Relaxed structures: R-3m Sb2Te3(0001) on P-3m1 ZrS2(0001)

3 cells of Sb2Te3(0001) on 4 of ZrS2(0001), with [1-100] along [11-20]; the film is strained by −0.8% and −0.8% in the plane and +0.9% along its normal. The learned potential PET-MAD placed the film on the substrate, for up to three pairs of terminations. DFT then relaxed up to 6 Å on each side of the interface, with the rest of the substrate held and the rest of the film rigid, and the same atoms of each slab alone.

The interface (32 S, 18 Sb, 27 Te and 16 Zr atoms), relaxed in r2SCAN+rVV10:
93
Lattice="7.3558 0 0 -3.6779 6.3703 0 0 0 67.2" pbc="T T F"
S 1.838 1.054 7.619
S 5.516 1.054 7.619
S -0.001 4.239 7.619
S 3.677 4.239 7.619
Zr 1.835 3.173 9.058
Zr 5.513 3.173 9.058
Zr -0.004 6.358 9.058
Zr 3.674 6.358 9.058
S 0 2.119 10.491
S 3.678 2.119 10.491
S -1.839 5.305 10.491
S 1.839 5.305 10.491
S 1.839 1.062 13.413
S 5.517 1.062 13.413
S 0 4.247 13.413
S 3.678 4.247 13.413
Zr 0 0 14.854
Zr 3.678 0 14.854
Zr -1.839 3.185 14.854
Zr 1.839 3.185 14.854
S 0 2.123 16.295
S 3.678 2.123 16.295
S -1.839 5.309 16.295
S 1.839 5.309 16.295
S 1.839 1.062 19.27
S 5.517 1.062 19.27
S 0 4.247 19.27
S 3.678 4.247 19.27
Zr 0 0 20.71
Zr 3.678 0 20.71
Zr -1.839 3.185 20.71
Zr 1.839 3.185 20.71
S 0 2.123 22.151
S 3.678 2.123 22.151
S -1.839 5.309 22.151
S 1.839 5.309 22.151
S 1.838 1.066 25.08
S 5.521 1.07 25.086
S 0 4.256 25.079
S 3.684 4.257 25.082
Zr 0.002 0.006 26.52
Zr 3.677 0.009 26.516
Zr -1.835 3.196 26.518
Zr 1.839 3.193 26.514
S 0.008 2.125 27.965
S 3.682 2.142 27.956
S -1.837 5.319 27.98
S 1.827 5.314 27.959
Te 3.014 1.197 31.291
Te -0.657 3.373 31.288
Te 3.064 5.465 31.292
Sb 5.488 1.222 32.983
Sb 1.804 3.345 32.985
Sb -1.869 5.471 33.008
Te 0.576 1.231 34.995
Te 4.255 3.335 34.996
Te 0.595 5.471 34.995
Sb 3.036 1.223 36.98
Sb -0.642 3.346 36.98
Sb 3.035 5.47 36.98
Te 5.487 1.223 38.696
Te 1.81 3.346 38.696
Te -1.868 5.47 38.696
Te 0.584 1.223 41.751
Te 4.261 3.346 41.751
Te 0.584 5.47 41.751
Sb 3.036 1.223 43.468
Sb -0.642 3.346 43.468
Sb 3.035 5.47 43.468
Te 5.487 1.223 45.459
Te 1.81 3.346 45.459
Te -1.868 5.47 45.459
Sb 0.584 1.223 47.45
Sb 4.261 3.346 47.45
Sb 0.584 5.47 47.45
Te 3.036 1.223 49.166
Te -0.642 3.346 49.166
Te 3.035 5.47 49.166
Te 5.487 1.223 52.221
Te 1.81 3.346 52.221
Te -1.868 5.47 52.221
Sb 0.584 1.223 53.938
Sb 4.261 3.346 53.938
Sb 0.584 5.47 53.938
Te 3.037 1.224 55.922
Te -0.641 3.348 55.922
Te 3.037 5.471 55.922
Sb 5.494 1.224 57.911
Sb 1.816 3.347 57.911
Sb -1.862 5.47 57.911
Te 0.587 1.223 59.619
Te 4.265 3.346 59.619
Te 0.587 5.47 59.619

The strained slab of R-3m Sb2Te3(0001) alone (18 Sb and 27 Te atoms), relaxed in r2SCAN+rVV10:
45
Lattice="7.3558 0 0 -3.6779 6.3703 0 0 0 43.2" pbc="T T F"
Te 3.031 1.219 7.441
Te -0.642 3.342 7.443
Te 3.037 5.467 7.443
Sb 5.488 1.226 9.147
Sb 1.812 3.35 9.147
Sb -1.867 5.468 9.154
Te 0.583 1.222 11.138
Te 4.263 3.342 11.139
Te 0.586 5.469 11.138
Sb 3.036 1.222 13.12
Sb -0.642 3.345 13.12
Sb 3.036 5.469 13.12
Te 5.488 1.222 14.836
Te 1.81 3.345 14.836
Te -1.867 5.469 14.836
Te 0.585 1.222 17.891
Te 4.262 3.345 17.891
Te 0.585 5.469 17.891
Sb 3.036 1.222 19.607
Sb -0.642 3.345 19.607
Sb 3.036 5.469 19.607
Te 5.488 1.222 21.598
Te 1.81 3.345 21.598
Te -1.867 5.469 21.598
Sb 0.585 1.222 23.59
Sb 4.262 3.345 23.59
Sb 0.585 5.469 23.59
Te 3.036 1.222 25.306
Te -0.642 3.345 25.306
Te 3.036 5.469 25.306
Te 5.488 1.222 28.361
Te 1.81 3.345 28.361
Te -1.867 5.469 28.361
Sb 0.585 1.222 30.077
Sb 4.262 3.345 30.077
Sb 0.585 5.469 30.077
Te 3.038 1.223 32.062
Te -0.64 3.347 32.062
Te 3.038 5.47 32.062
Sb 5.495 1.223 34.051
Sb 1.817 3.346 34.051
Sb -1.861 5.47 34.051
Te 0.588 1.222 35.758
Te 4.266 3.346 35.758
Te 0.588 5.469 35.758
